Relaxed structures from a DFT study of an N vacancy near the interface of Al2O3 on GaN(0001)

They can include metastable forms and reference structures, such as a clean host or a free molecule. Learned potentials proposed many of the starting structures, and made any amorphous part.

A periodic cell (Al52Ga75H4N74O79, net moment 1 μB), relaxed in HSE06:
284
Lattice="11.4785 0 0 -0.4415 11.47 0 -0.3313 -0.3754 23.6772" pbc="T T T"
N 7.877 5.5 0.04
N 0.805 10.087 0.049
N 8.757 2.464 0.121
N 2.53 4.019 0.093
N 10.977 4.793 0.143
N 4.77 6.265 0.149
N 6.979 8.561 0.149
N 6.554 0.187 0.234
N 0.349 1.69 0.211
N 3.923 9.389 0.168
N 1.704 7.071 0.251
N 10.067 7.835 0.302
N 9.17 10.894 0.286
Ga 5.168 1.491 0.677
Ga 2.167 2.208 0.718
Ga 7.365 3.743 0.675
Ga 4.321 4.478 0.749
Ga 2.556 10.637 0.742
Ga 10.491 3.015 0.783
Ga 1.243 5.268 0.831
Ga 9.589 6.006 0.808
Ga 6.571 6.755 0.762
Ga 3.512 7.589 0.774
Ga 5.686 9.84 0.816
Ga 10.98 11.337 0.811
Ga 8.316 0.738 0.855
Ga 0.367 8.353 0.853
Ga 8.701 9.088 0.885
N 5.189 1.449 2.667
N 2.116 2.226 2.691
N 10.517 2.981 2.733
N 7.4 3.731 2.677
N 4.309 4.498 2.712
N 6.555 6.791 2.721
N 3.514 7.595 2.692
N 2.545 10.634 2.708
N 8.304 0.698 2.781
N 1.248 5.316 2.787
N 9.621 6.014 2.756
N 0.39 8.312 2.799
N 8.744 9.091 2.808
N 5.675 9.872 2.751
N 10.97 11.369 2.756
Ga 3.432 0.949 3.346
Ga 5.64 3.223 3.333
Ga 4.788 6.28 3.334
Ga 3.895 9.382 3.348
Ga 6.519 0.198 3.366
Ga 0.36 1.698 3.37
Ga 8.735 2.492 3.375
Ga 2.547 4.005 3.385
Ga 10.955 4.762 3.399
Ga 7.849 5.5 3.36
Ga 10.076 7.796 3.392
Ga 6.971 8.573 3.396
Ga 0.81 10.098 3.421
Ga 9.19 10.884 3.403
Ga 1.79 7.095 3.452
N 6.51 0.186 5.316
N 3.398 0.95 5.307
N 0.341 1.668 5.328
N 8.724 2.464 5.33
N 5.616 3.227 5.294
N 2.485 4.052 5.346
N 10.904 4.726 5.346
N 7.825 5.51 5.312
N 4.751 6.288 5.288
N 10.039 7.787 5.338
N 6.961 8.587 5.339
N 3.869 9.381 5.299
N 0.782 10.02 5.367
N 9.182 10.874 5.35
Ga 3.369 7.565 5.815
Ga 5.17 1.446 5.947
Ga 4.287 4.51 5.925
Ga 6.515 6.799 5.944
Ga 8.281 0.675 5.963
Ga 2.082 2.228 5.982
Ga 10.494 2.939 5.986
Ga 7.385 3.732 5.951
Ga 1.131 5.346 6.046
Ga 9.583 6.007 5.972
Ga 0.333 8.193 6.027
Ga 8.738 9.087 5.974
Ga 5.631 9.87 5.952
Ga 2.53 10.625 5.97
Ga -0.525 11.347 6
N 3.372 7.559 7.812
N 8.277 0.659 7.916
N 5.159 1.446 7.893
N 2.081 2.195 7.94
N 10.5 2.941 7.946
N 7.396 3.733 7.901
N 4.293 4.506 7.867
N 9.583 6.011 7.923
N 6.516 6.811 7.887
N 8.749 9.082 7.924
N 5.612 9.873 7.897
N 2.516 10.626 7.917
N -0.087 -0.104 7.953
N 1.19 5.239 8.014
N 0.324 8.307 7.975
Ga 6.492 0.195 8.55
Ga 8.717 2.444 8.54
Ga 5.616 3.231 8.501
Ga 4.732 6.304 8.455
Ga 6.959 8.612 8.509
Ga 3.837 9.344 8.504
Ga 3.409 0.925 8.579
Ga 0.334 1.662 8.632
Ga 2.558 3.967 8.552
Ga 10.871 4.735 8.599
Ga 7.815 5.523 8.556
Ga 1.655 7.045 8.582
Ga 10.039 7.777 8.596
Ga 0.777 10.08 8.616
Ga 9.18 10.871 8.578
N 5.615 3.254 10.427
N 4.758 6.323 10.387
N 6.973 8.666 10.44
N 6.468 0.245 10.496
N 3.385 0.921 10.536
N 8.724 2.451 10.477
N 2.589 3.97 10.512
N 7.792 5.532 10.519
N 10.05 7.747 10.546
N 3.834 9.364 10.453
N 9.203 10.882 10.525
N 0.331 1.631 10.629
N 10.852 4.738 10.569
N 1.685 7.024 10.564
N 0.79 10.014 10.58
Ga 7.375 3.716 11.048
Ga 1.207 5.209 11.003
Ga 5.609 9.918 11.047
Ga 10.458 2.921 11.149
Ga 4.364 4.559 11.064
Ga 6.489 6.872 11.058
Ga 3.474 7.584 11.082
Ga 8.756 9.107 11.092
Ga 8.262 0.667 11.166
Ga 5.132 1.521 11.163
Ga 2.11 2.209 11.205
Ga 2.528 10.607 11.2
Ga 9.512 6.016 11.278
Ga 0.324 8.232 11.251
Ga -0.523 11.265 11.296
H 8.295 0.626 12.706
O 1.089 5.028 12.837
O 6.574 7.394 12.823
O 4.786 1.94 12.938
O 7.307 3.372 12.872
O 4.758 4.779 12.912
O 3.877 7.506 12.88
O 9.067 8.961 12.92
O 5.309 9.994 12.864
O 1.83 2.456 13.045
O 10.385 3.002 13.085
O 9.019 6.137 13.139
O -0.254 10.704 13.092
O 2.549 10.836 13.088
O 0.218 7.85 13.162
Al 5.595 3.308 13.741
Al 8.13 7.674 13.657
Al 0.503 3.587 13.789
Al 5.287 8.386 13.799
Al 8.713 2.908 13.888
Al 4.026 6.073 13.912
Al 0.831 6.376 13.938
Al 4.155 10.897 13.938
Al 10.564 9.199 14.067
Al 1.123 11.134 14.301
Al 2.838 2.4 14.525
O 8.653 1.334 14.747
O -0.296 5.237 14.829
O 2.425 6.202 14.757
O 6.964 8.623 14.847
Al 9.332 5.745 14.918
O 5.532 0.47 15.005
O 4.118 3.592 14.999
O 4.25 9.424 14.972
O 5.08 6.868 15.053
O 9.642 7.629 15.104
O 3.047 0.747 15.216
O 0.417 0.783 15.171
O 6.652 2.98 15.222
O 8.966 4.027 15.181
O 0.708 9.626 15.234
O 9.444 10.249 15.21
Al 10.144 0.504 15.363
O 1.351 3.144 15.357
Al 7.022 1.173 15.582
O 7.521 5.947 15.664
Al 7.965 9.639 15.931
Al 6.498 7.327 16.119
Al 7.461 4.224 16.292
Al 4.503 0.841 16.495
Al 2.421 6.49 16.506
O 7.26 11.094 16.545
Al 0.624 1.972 16.632
Al -0.164 5.066 16.631
Al 4.35 3.96 16.728
Al 4.068 9.159 16.661
O 10.329 1.444 16.834
O 2.584 8.218 16.844
O 0.75 6.49 16.902
Al 0.975 9.1 16.888
O 9.727 5.83 16.958
Al 9.616 7.614 17.024
O 7.968 8.28 17.077
O 6.153 1.433 17.197
O 3.821 2.366 17.286
O 5.324 8.055 17.35
O 5.925 4.516 17.378
O 3.24 5.22 17.413
O 10.768 8.902 17.438
O -0.017 3.554 17.506
O 3.978 10.755 17.459
O 8.511 3.822 17.772
Al 9.571 2.463 18.022
Al 7.156 0.364 18.066
O 1.504 1.397 18.117
O 1.552 9.857 18.474
O 8.503 1.185 18.748
Al 9.068 5.36 18.696
Al 3.303 2.329 18.973
O 9.7 7.22 18.999
Al 5.074 7.688 19.068
Al 10.279 9.312 19.119
Al 1.534 -0.016 19.207
Al 5.898 4.641 19.207
O 5.912 10.8 19.245
O 2.136 3.683 19.345
O -0.627 11.027 19.318
Al 0.312 3.474 19.384
O 10.716 4.966 19.443
Al 2.932 5.325 19.373
O 4.653 6.019 19.427
O 3.748 8.823 19.43
O 8.689 10.125 19.368
Al 4.093 10.664 19.355
O 10.564 2.204 19.504
O 1.679 6.65 19.462
O 3.39 0.612 19.598
Al 9.863 0.509 19.682
O 4.81 3.277 19.678
O 7.546 5.205 19.709
Al 1.941 8.453 19.651
Al -0.195 6.669 19.813
O 6.5 8.108 19.941
Al 7.117 9.698 19.872
O 0.114 8.504 20.083
O 1.584 -0.276 21.143
O 0.546 3.633 21.314
O 3.054 5.137 21.301
O 3.981 10.64 21.316
O 9.325 0.635 21.416
O 6.746 2.11 21.356
O 5.82 4.778 21.524
O 2.043 8.661 21.468
O 3.407 2.293 21.558
Al 5.248 2.95 21.562
O 8.981 3.864 21.596
O 10.789 6.319 21.559
O 7.251 9.764 21.639
Al 3.165 0.466 21.681
Al 7.617 5.133 21.652
O 8.033 6.926 21.731
O 4.838 7.651 21.741
O 10.038 9.265 21.753
Al 0.483 9.598 21.774
Al 8.359 2.143 21.911
Al 2.241 3.652 21.877
Al 10.624 4.525 21.935
Al 6.643 8.074 21.89
Al 4.492 5.9 21.965
Al 3.673 9.019 21.991
Al 8.775 10.481 22.144
Al 9.642 7.528 22.152
H 6.26 -0.212 22.892
H -0.003 1.292 22.869
H 1.344 6.712 22.911
N 3.098 0.525 23.659
N 5.269 2.873 23.656

A periodic cell (Al52Ga75H4N74O79, charge -1), relaxed in HSE06:
284
Lattice="11.4785 0 0 -0.4415 11.47 0 -0.3313 -0.3754 23.6772" pbc="T T T"
N 7.894 5.5 0.032
N 0.816 10.086 0.05
N 8.773 2.467 0.122
N 2.539 4.024 0.097
N 4.793 6.26 0.122
N 6.994 8.565 0.141
N 3.94 9.408 0.146
N 6.569 0.196 0.23
N 0.361 1.689 0.221
N 10.996 4.795 0.15
N 1.723 7.075 0.237
N 10.085 7.835 0.301
N 9.184 10.896 0.288
Ga 5.178 1.494 0.684
Ga 2.177 2.216 0.736
Ga 7.378 3.745 0.681
Ga 3.539 7.597 0.742
Ga 2.566 10.639 0.747
Ga 10.506 3.018 0.796
Ga 4.331 4.484 0.751
Ga 9.605 6.008 0.817
Ga 6.586 6.758 0.758
Ga 5.701 9.846 0.812
Ga 10.996 11.333 0.827
Ga 8.33 0.74 0.862
Ga 1.26 5.283 0.856
Ga 0.39 8.347 0.873
Ga 8.718 9.086 0.89
N 3.581 7.616 2.627
N 5.193 1.452 2.669
N 2.123 2.237 2.703
N 10.527 2.982 2.74
N 7.405 3.731 2.677
N 4.314 4.503 2.708
N 6.581 6.793 2.71
N 5.7 9.885 2.741
N 2.55 10.637 2.707
N 8.317 0.702 2.784
N 1.263 5.34 2.798
N 9.634 6.012 2.756
N 0.416 8.296 2.807
N 8.76 9.091 2.806
N 10.985 11.362 2.767
Ga 5.64 3.229 3.339
Ga 4.807 6.289 3.323
Ga 3.915 9.388 3.336
Ga 6.53 0.204 3.371
Ga 3.432 0.951 3.356
Ga 0.368 1.694 3.383
Ga 8.744 2.496 3.383
Ga 2.545 4.029 3.41
Ga 10.976 4.769 3.415
Ga 7.863 5.501 3.366
Ga 10.097 7.794 3.406
Ga 6.984 8.576 3.396
Ga 0.82 10.073 3.446
Ga 9.2 10.882 3.412
Ga 1.888 7.125 3.521
N 6.51 0.194 5.318
N 3.381 0.955 5.313
N 0.336 1.652 5.338
N 8.711 2.457 5.335
N 5.6 3.226 5.297
N 7.815 5.501 5.314
N 4.781 6.283 5.275
N 9.991 7.782 5.341
N 6.953 8.592 5.337
N 3.887 9.41 5.284
N 2.451 4.092 5.368
N 10.868 4.697 5.351
N 0.775 9.962 5.389
N 9.179 10.872 5.357
Ga 3.327 7.557 5.683
Ga 5.157 1.445 5.945
Ga 4.266 4.527 5.919
Ga 6.513 6.8 5.94
Ga 5.626 9.874 5.948
Ga 8.278 0.672 5.966
Ga 2.069 2.255 5.982
Ga 10.486 2.927 5.988
Ga 7.371 3.728 5.95
Ga 9.569 5.997 5.971
Ga 8.728 9.084 5.975
Ga 2.517 10.608 5.963
Ga -0.515 11.314 6.002
Ga 1.047 5.463 6.083
Ga 0.321 8.041 6.067
N 3.343 7.553 7.764
N 8.264 0.655 7.922
N 5.148 1.445 7.894
N 2.071 2.191 7.945
N 7.382 3.729 7.904
N 4.28 4.504 7.868
N 9.567 6.006 7.932
N 6.502 6.811 7.888
N 8.732 9.082 7.931
N 5.599 9.871 7.898
N 2.502 10.623 7.917
N -0.099 -0.105 7.959
N 10.483 2.933 7.955
N 0.294 8.315 8.024
N 1.169 5.22 8.069
Ga 4.703 6.315 8.428
Ga 6.477 0.191 8.547
Ga 8.703 2.439 8.541
Ga 5.6 3.232 8.496
Ga 6.944 8.611 8.505
Ga 3.816 9.324 8.476
Ga 3.396 0.918 8.572
Ga 0.323 1.66 8.627
Ga 2.542 3.965 8.551
Ga 10.854 4.728 8.609
Ga 7.798 5.522 8.554
Ga 1.637 7.041 8.571
Ga 10.02 7.775 8.606
Ga 0.763 10.076 8.616
Ga 9.169 10.868 8.578
N 5.604 3.252 10.429
N 4.742 6.325 10.375
N 6.958 8.666 10.441
N 3.82 9.358 10.442
N 6.454 0.244 10.498
N 3.375 0.917 10.536
N 8.71 2.447 10.483
N 2.582 3.963 10.521
N 7.776 5.529 10.523
N 9.191 10.88 10.53
N 0.32 1.629 10.633
N 10.832 4.734 10.586
N 1.674 7.022 10.572
N 10.03 7.743 10.562
N 0.779 10.017 10.59
Ga 7.363 3.713 11.045
Ga 1.195 5.206 10.99
Ga 6.471 6.872 11.048
Ga 5.59 9.915 11.036
Ga 10.445 2.917 11.149
Ga 4.352 4.562 11.055
Ga 3.459 7.581 11.075
Ga 8.741 9.105 11.093
Ga 8.247 0.662 11.166
Ga 5.117 1.521 11.162
Ga 2.101 2.205 11.2
Ga 0.312 8.229 11.242
Ga 2.519 10.602 11.192
Ga 9.495 6.012 11.281
Ga -0.534 11.264 11.294
H 8.275 0.622 12.707
O 1.084 5.021 12.835
O 6.56 7.391 12.82
O 4.775 1.942 12.945
O 7.3 3.372 12.875
O 4.752 4.781 12.91
O 3.868 7.506 12.879
O 9.051 8.963 12.926
O 5.297 9.991 12.86
O 1.825 2.447 13.046
O 10.381 2.996 13.091
O 9.003 6.136 13.148
O -0.268 10.701 13.096
O 2.542 10.838 13.089
O 0.207 7.849 13.166
Al 5.591 3.312 13.738
Al 8.115 7.671 13.651
Al 0.504 3.579 13.783
Al 5.276 8.384 13.792
Al 8.71 2.91 13.886
Al 4.017 6.072 13.909
Al 0.824 6.372 13.928
Al 4.149 10.896 13.935
Al 10.554 9.193 14.062
Al 1.115 11.133 14.292
Al 2.842 2.4 14.518
O 8.648 1.336 14.748
O -0.302 5.242 14.829
O 2.416 6.203 14.756
O 6.957 8.62 14.847
Al 9.327 5.749 14.92
O 5.53 0.467 15.005
O 4.116 3.597 15.002
O 4.244 9.423 14.972
O 5.071 6.865 15.054
O 9.641 7.632 15.109
O 0.413 0.787 15.159
O 3.046 0.752 15.221
O 6.644 2.981 15.226
O 8.961 4.028 15.182
O 0.71 9.633 15.236
O 9.441 10.248 15.211
Al 10.141 0.503 15.354
O 1.351 3.146 15.355
Al 7.018 1.173 15.58
O 7.514 5.945 15.668
Al 7.963 9.635 15.928
Al 6.491 7.325 16.117
Al 7.461 4.222 16.296
Al 4.5 0.843 16.495
Al 2.416 6.487 16.507
O 7.258 11.091 16.542
Al 0.624 1.965 16.623
Al -0.17 5.057 16.627
Al 4.356 3.961 16.73
Al 4.064 9.157 16.661
O 10.328 1.431 16.83
O 2.576 8.217 16.844
O 0.752 6.467 16.922
Al 0.977 9.116 16.889
O 9.724 5.831 16.954
Al 9.617 7.616 17.025
O 7.966 8.28 17.077
O 6.154 1.43 17.198
O 3.828 2.37 17.293
O 5.321 8.054 17.349
O 5.93 4.514 17.388
O 3.251 5.226 17.412
O 10.774 8.904 17.439
O -0.033 3.54 17.498
O 3.979 10.754 17.456
O 8.517 3.819 17.771
Al 9.587 2.466 18.016
Al 7.165 0.366 18.063
O 1.495 1.387 18.101
O 1.558 9.864 18.474
O 8.511 1.188 18.744
Al 9.077 5.36 18.692
Al 3.33 2.339 18.987
O 9.707 7.222 18.994
Al 5.08 7.691 19.071
Al 10.285 9.311 19.123
Al 1.539 -0.009 19.206
Al 5.911 4.643 19.222
O 5.918 10.803 19.241
O 2.143 3.683 19.326
O -0.621 11.025 19.326
Al 0.32 3.474 19.381
O 10.731 4.969 19.423
Al 2.938 5.326 19.37
O 4.662 6.021 19.43
O 3.754 8.828 19.425
O 8.694 10.127 19.354
Al 4.096 10.671 19.352
O 10.573 2.203 19.503
O 1.692 6.653 19.464
O 3.392 0.618 19.587
Al 1.946 8.457 19.649
Al 9.869 0.509 19.68
O 4.825 3.275 19.682
O 7.563 5.208 19.707
Al -0.185 6.668 19.806
O 6.513 8.111 19.933
Al 7.126 9.702 19.868
O 0.122 8.499 20.076
O 1.593 -0.269 21.144
O 0.559 3.64 21.308
O 3.067 5.131 21.291
O 3.988 10.652 21.303
O 9.333 0.635 21.413
O 6.763 2.113 21.354
O 5.839 4.778 21.504
O 2.054 8.672 21.46
O 3.413 2.296 21.551
Al 5.264 2.95 21.576
O 9.001 3.865 21.593
O 10.797 6.315 21.55
O 7.264 9.768 21.633
Al 3.169 0.472 21.692
Al 7.637 5.136 21.659
O 8.048 6.931 21.724
O 4.85 7.657 21.725
O 10.049 9.267 21.744
Al 0.495 9.604 21.783
Al 8.374 2.146 21.917
Al 2.251 3.656 21.89
Al 4.508 5.901 21.947
Al 6.657 8.077 21.89
Al 10.641 4.525 21.951
Al 3.686 9.03 21.98
Al 8.787 10.483 22.149
Al 9.658 7.529 22.155
H 6.275 -0.197 22.889
H 0.012 1.288 22.879
H 1.342 6.708 22.898
N 3.106 0.532 23.661
N 5.28 2.875 23.65

A periodic cell (Al52Ga75H4N74O79, charge -2, net moment 1 μB), relaxed in HSE06:
284
Lattice="11.4785 0 0 -0.4415 11.47 0 -0.3313 -0.3754 23.6772" pbc="T T T"
N 7.887 5.499 0.031
N 0.814 10.081 0.042
N 8.765 2.46 0.118
N 2.546 4.007 0.068
N 10.977 4.785 0.12
N 4.787 6.257 0.122
N 6.991 8.558 0.143
N 3.937 9.4 0.145
N 6.565 0.188 0.23
N 0.357 1.682 0.207
N 1.717 7.064 0.218
N 10.083 7.832 0.295
N 9.179 10.888 0.286
Ga 5.177 1.49 0.688
Ga 2.173 2.208 0.73
Ga 7.376 3.743 0.688
Ga 2.565 10.634 0.748
Ga 10.502 3.011 0.79
Ga 4.325 4.482 0.754
Ga 1.25 5.258 0.815
Ga 9.603 6.005 0.817
Ga 6.576 6.753 0.772
Ga 3.526 7.588 0.754
Ga 5.695 9.838 0.821
Ga 10.993 11.328 0.826
Ga 8.326 0.733 0.866
Ga 0.392 8.337 0.877
Ga 8.717 9.077 0.9
N 3.558 7.611 2.631
N 5.194 1.454 2.667
N 2.123 2.219 2.689
N 10.515 2.97 2.727
N 7.403 3.733 2.677
N 4.311 4.504 2.705
N 1.241 5.275 2.725
N 6.565 6.791 2.721
N 5.695 9.88 2.744
N 2.553 10.636 2.698
N 8.312 0.697 2.783
N 9.628 6.015 2.752
N 0.416 8.295 2.8
N 8.76 9.085 2.813
N 10.979 11.361 2.758
Ga 5.635 3.235 3.344
Ga 3.904 9.374 3.347
Ga 6.525 0.2 3.376
Ga 3.432 0.944 3.358
Ga 0.366 1.693 3.378
Ga 8.739 2.492 3.385
Ga 2.537 4.019 3.398
Ga 10.971 4.76 3.402
Ga 7.859 5.507 3.373
Ga 4.777 6.3 3.35
Ga 10.115 7.794 3.422
Ga 6.982 8.574 3.407
Ga 0.822 10.072 3.444
Ga 9.2 10.88 3.415
Ga 1.855 7.05 3.55
N 6.517 0.207 5.321
N 3.394 0.961 5.313
N 0.333 1.673 5.333
N 8.706 2.461 5.335
N 5.606 3.244 5.3
N 10.848 4.691 5.334
N 7.816 5.524 5.321
N 4.735 6.321 5.299
N 6.97 8.598 5.347
N 3.909 9.445 5.285
N 2.467 4.057 5.352
N 10.057 7.8 5.356
N 0.774 10.038 5.375
N 9.179 10.88 5.36
Ga 3.222 7.628 5.737
Ga 5.162 1.459 5.943
Ga 7.378 3.745 5.948
Ga 4.257 4.546 5.917
Ga 6.489 6.811 5.944
Ga 8.28 0.679 5.967
Ga 2.076 2.252 5.977
Ga 10.483 2.938 5.983
Ga 1.066 5.482 5.996
Ga 9.592 6.021 5.966
Ga 8.761 9.08 5.975
Ga 5.638 9.884 5.95
Ga 2.523 10.617 5.961
Ga -0.515 11.341 5.997
Ga 0.456 8.076 6.083
N 3.377 7.563 7.838
N 8.272 0.663 7.926
N 5.156 1.453 7.898
N 2.077 2.195 7.946
N 7.389 3.737 7.906
N 4.287 4.511 7.873
N 9.576 6.016 7.933
N 6.513 6.816 7.897
N 8.738 9.089 7.935
N 5.61 9.881 7.906
N 2.512 10.631 7.925
N -0.094 -0.093 7.962
N 10.488 2.941 7.955
N 1.18 5.228 8.054
N 0.297 8.331 8.063
Ga 4.717 6.318 8.446
Ga 6.486 0.199 8.545
Ga 8.71 2.449 8.537
Ga 5.605 3.241 8.493
Ga 2.543 3.976 8.542
Ga 7.812 5.53 8.548
Ga 6.952 8.617 8.503
Ga 3.827 9.334 8.493
Ga 3.402 0.926 8.571
Ga 0.329 1.671 8.623
Ga 10.874 4.741 8.589
Ga 1.646 7.048 8.56
Ga 10.031 7.784 8.604
Ga 0.771 10.088 8.621
Ga 9.178 10.874 8.575
N 5.611 3.256 10.431
N 4.756 6.321 10.397
N 6.966 8.669 10.446
N 6.464 0.249 10.501
N 3.382 0.925 10.541
N 8.715 2.454 10.483
N 2.589 3.967 10.524
N 7.785 5.533 10.524
N 3.829 9.371 10.464
N 9.198 10.886 10.534
N 0.325 1.637 10.637
N 10.838 4.74 10.58
N 1.68 7.026 10.585
N 10.034 7.747 10.57
N 0.788 10.03 10.603
Ga 7.368 3.72 11.044
Ga 1.201 5.21 10.981
Ga 6.483 6.874 11.049
Ga 5.602 9.92 11.037
Ga 10.45 2.926 11.139
Ga 4.356 4.562 11.059
Ga 3.466 7.585 11.07
Ga 8.748 9.11 11.091
Ga 8.256 0.669 11.161
Ga 5.127 1.524 11.158
Ga 2.106 2.212 11.199
Ga 0.32 8.235 11.232
Ga 2.526 10.613 11.2
Ga 9.504 6.015 11.274
Ga -0.528 11.272 11.294
H 8.287 0.637 12.704
O 1.079 5.02 12.832
O 6.568 7.388 12.826
O 4.794 1.93 12.945
O 7.299 3.38 12.878
O 4.743 4.773 12.925
O 3.876 7.512 12.882
O 9.053 8.97 12.931
O 5.32 9.993 12.867
O 1.826 2.448 13.053
O 10.378 2.995 13.091
O -0.266 10.708 13.103
O 2.551 10.849 13.106
O 9.007 6.136 13.151
O 0.207 7.857 13.174
Al 5.588 3.307 13.739
Al 8.124 7.673 13.651
Al 0.498 3.58 13.776
Al 5.285 8.381 13.79
Al 8.708 2.908 13.881
Al 4.016 6.078 13.907
Al 0.82 6.373 13.92
Al 4.164 10.887 13.93
Al 10.558 9.2 14.056
Al 1.116 11.144 14.298
Al 2.823 2.406 14.536
O 8.634 1.334 14.747
O -0.308 5.247 14.827
O 2.412 6.203 14.753
Al 9.323 5.745 14.919
O 6.959 8.616 14.851
O 5.511 0.467 15.016
O 4.109 3.58 15.016
O 4.25 9.417 14.971
O 5.071 6.86 15.058
O 9.635 7.63 15.114
O 0.398 0.796 15.151
O 6.637 2.978 15.231
O 8.957 4.023 15.181
O 0.71 9.646 15.243
O 9.439 10.247 15.216
Al 10.129 0.504 15.348
O 3.019 0.768 15.25
O 1.333 3.156 15.359
Al 7.005 1.172 15.582
O 7.512 5.939 15.676
Al 7.963 9.631 15.931
Al 6.49 7.322 16.118
Al 7.457 4.218 16.297
Al 4.48 0.843 16.504
Al 2.412 6.483 16.503
O 7.248 11.086 16.539
Al 0.609 1.958 16.62
Al -0.172 5.047 16.621
Al 4.352 3.953 16.74
Al 4.062 9.15 16.657
O 10.31 1.429 16.825
O 2.571 8.213 16.838
O 0.752 6.452 16.928
Al 0.975 9.121 16.892
O 9.723 5.824 16.955
Al 9.616 7.61 17.024
O 7.965 8.276 17.081
O 6.145 1.425 17.202
O 3.823 2.368 17.322
O 5.32 8.05 17.348
O 5.928 4.509 17.391
O 3.248 5.224 17.411
O 10.773 8.897 17.44
O -0.041 3.534 17.499
O 3.973 10.746 17.453
O 8.512 3.814 17.772
Al 9.578 2.458 18.018
Al 7.158 0.358 18.062
O 1.46 1.367 18.091
O 1.556 9.86 18.475
O 8.503 1.18 18.744
Al 9.076 5.355 18.691
Al 3.37 2.345 19.031
O 9.705 7.217 18.991
Al 5.079 7.686 19.07
Al 10.278 9.3 19.128
Al 1.531 -0.012 19.202
Al 5.917 4.647 19.225
O 5.912 10.793 19.238
O 2.151 3.674 19.326
O 8.685 10.12 19.342
Al 4.089 10.66 19.348
O -0.628 11.013 19.333
Al 0.322 3.46 19.374
O 10.729 4.96 19.422
Al 2.937 5.324 19.367
O 4.661 6.016 19.421
O 3.749 8.818 19.415
O 10.566 2.194 19.502
O 1.69 6.647 19.462
O 3.389 0.609 19.573
Al 1.943 8.451 19.648
Al 9.863 0.5 19.68
O 4.848 3.274 19.691
O 7.564 5.213 19.704
Al -0.187 6.661 19.803
O 6.51 8.104 19.93
Al 7.121 9.695 19.868
O 0.121 8.49 20.072
O 1.592 -0.274 21.137
O 0.557 3.633 21.293
O 3.071 5.125 21.28
O 3.983 10.641 21.294
O 9.326 0.625 21.41
O 6.758 2.095 21.35
O 3.414 2.286 21.516
O 5.84 4.778 21.502
O 10.789 6.308 21.54
O 2.052 8.668 21.455
Al 5.272 2.946 21.59
O 8.987 3.855 21.578
O 7.26 9.762 21.63
Al 3.168 0.461 21.694
Al 7.635 5.136 21.669
O 8.046 6.929 21.721
O 4.846 7.651 21.718
O 10.043 9.263 21.732
Al 0.493 9.601 21.785
Al 8.367 2.137 21.918
Al 2.251 3.647 21.872
Al 10.629 4.515 21.931
Al 6.654 8.072 21.897
Al 4.505 5.896 21.954
Al 3.683 9.022 21.986
Al 9.656 7.524 22.155
Al 8.782 10.476 22.152
H 6.271 -0.205 22.889
H 0.008 1.282 22.866
H 1.343 6.715 22.88
N 5.277 2.872 23.644
N 3.108 0.527 23.651
